Relaxed structures from a DFT study of Hf(NEtMe)4 adsorbed on α-cristobalite SiO2(101) with 2.4 OSiMe3 and 2.4 OH per nm²

They can include metastable forms and reference structures, such as a clean host or a free molecule. Learned potentials proposed many of the starting structures, and made any amorphous part.

The free adsorbate (C12H32HfN4), relaxed in r2SCAN+rVV10:
49
C12H32HfN4
Hf 0.167 0.176 -0.252
C 1.326 -3.863 -0.671
C 1.192 -2.742 0.356
N 1.44 -1.415 -0.177
C 2.829 -1.18 -0.52
H 0.641 -3.699 -1.506
H 2.339 -3.922 -1.072
H 1.094 -4.829 -0.219
H 1.88 -2.94 1.196
H 0.181 -2.761 0.777
H 2.987 -0.125 -0.772
H 3.499 -1.415 0.323
H 3.167 -1.769 -1.383
C -2.692 -0.558 2.887
C -2.364 0.33 1.69
N -1.578 -0.321 0.663
C -2.267 -1.405 -0.011
H -1.777 -0.951 3.336
H -3.317 -1.405 2.599
H -3.234 0.008 3.647
H -3.309 0.706 1.257
H -1.811 1.21 2.032
H -2.427 -2.282 0.63
H -1.682 -1.753 -0.874
H -3.25 -1.09 -0.398
C 1.415 0.529 2.715
C 1.522 1.863 1.994
N 0.978 1.828 0.648
C 1.129 3.118 0.003
H 1.992 -0.245 2.204
H 0.376 0.191 2.771
H 1.79 0.614 3.735
H 0.999 2.636 2.582
H 2.579 2.175 1.966
H 0.746 3.089 -1.018
H 2.186 3.424 -0.046
H 0.592 3.91 0.548
C -2.149 2.041 -1.69
C -1.157 1.57 -2.74
N -0.131 0.691 -2.211
C 0.745 0.232 -3.272
H -2.853 2.751 -2.126
H -1.645 2.546 -0.859
H -2.716 1.206 -1.278
H -0.681 2.448 -3.21
H -1.706 1.063 -3.551
H 1.243 1.072 -3.78
H 0.192 -0.328 -4.042
H 1.52 -0.431 -2.882
